Relaxed structures from a DFT study of these cases:
- the reaction In* + 3 F* → In vacancy + InF3(g) at a top In atom (originally bonded to 3 O and 3 F) on fluorinated bixbyite In2O3(111), with 3.4 F per nm²
- the reaction In* + 3 F* + 2 CO(g) → In vacancy + InF3(CO)2(g) at a top In atom (originally bonded to 3 O and 3 F) on fluorinated bixbyite In2O3(111), with 3.4 F per nm²

They can include metastable forms and reference structures, such as a clean host or a free molecule. Learned potentials proposed many of the starting structures, and made any amorphous part.

A molecule (2 C, 3 F, 1 In and 2 O atoms), relaxed in r2SCAN+rVV10:
8
pbc="F F F"
In -0.008 0.003 0.005
F 0.804 -1.174 -1.319
F -1.934 -0.039 0.293
F 1.105 1.223 1.04
C -0.307 1.78 -1.773
O -0.438 2.563 -2.562
C 0.314 -1.782 1.769
O 0.464 -2.574 2.546
